Relaxed point defects in LaRu2P2 (P21/m)

Each is one defect in a periodic cell, named by the atoms that it adds and removes. Nearby atoms may have rearranged, and its site needn't be the most stable one. Unless it was free, the lattice is the bulk crystal's, which may come from another functional.

One interstitial He atom (HeLa4P8Ru8), relaxed in r2SCAN with the lattice free:
21
Lattice="1.9595 -4.0855 -5.9834 -1.9601 -4.0723 5.9901 -9.903 0.007 5.9687" pbc="T T T"
Ru -0.012 -3.06 -2.888
P 0.063 -5.095 -1.74
La -1.944 -5.092 0.445
La -1.962 -1.012 0.42
P -3.929 -7.153 1.917
P -7.956 -3.049 1.873
P -3.928 -3.028 1.914
Ru -7.902 -5.089 2.999
Ru -3.951 -5.089 3.024
Ru -5.932 -7.131 3.054
Ru -5.932 -3.048 3.051
Ru -1.971 -3.047 3.1
Ru -3.928 -1.01 3.111
P -5.948 -5.088 4.181
P -1.944 -5.089 4.211
P -5.954 -1.009 4.198
La -7.937 -7.214 5.633
La -7.936 -2.961 5.628
He -7.766 -5.086 6.757
P -9.915 -3.046 7.86
Ru -9.874 -5.083 9.004
